Relaxed point defects in MgAgSc3Ni2 (P4/nmm)

Each is one defect in a periodic cell, named by the atoms that it adds and removes. Nearby atoms may have rearranged, and its site needn't be the most stable one. Unless it was free, the lattice is the bulk crystal's, which may come from another functional.

One interstitial H atom (Ag4HMg4Ni8Sc12), relaxed in r2SCAN with the lattice free:
29
Lattice="-3.1983 -3.1983 0 -3.1983 0 24.318 0 0 -48.636" pbc="T T T"
Sc -2.394 -2.39 -40.846
Sc -2.394 -2.354 -37.767
H -2.394 -0.801 -36.483
Sc -0.841 -0.801 -35.199
Sc -0.805 -0.801 -32.12
Mg -5.592 -2.399 -23.211
Ag -3.99 -0.801 -21.51
Sc -5.592 -2.396 -19.613
Ni -3.973 -0.801 -18.111
Ni -0.815 -0.801 -18.111
Ni -3.931 -0.801 -14.985
Ni -0.857 -0.801 -14.985
Ni -5.592 -2.462 -9.345
Ni -2.394 -2.338 -9.345
Ni -5.592 -2.42 -6.219
Ni -2.394 -2.38 -6.219
Sc -3.997 -0.801 -4.716
Ag -5.592 -2.403 -2.82
Mg -3.994 -0.801 -1.118
Mg -5.592 -2.401 1.107
Ag -3.997 -0.801 2.808
Sc -5.592 -2.404 4.705
Sc -5.592 -2.41 7.79
Sc -5.592 -2.446 10.869
Sc -3.947 -0.801 13.437
Sc -3.983 -0.801 16.516
Sc -3.989 -0.801 19.602
Ag -5.592 -2.397 21.498
Mg -3.992 -0.801 23.2
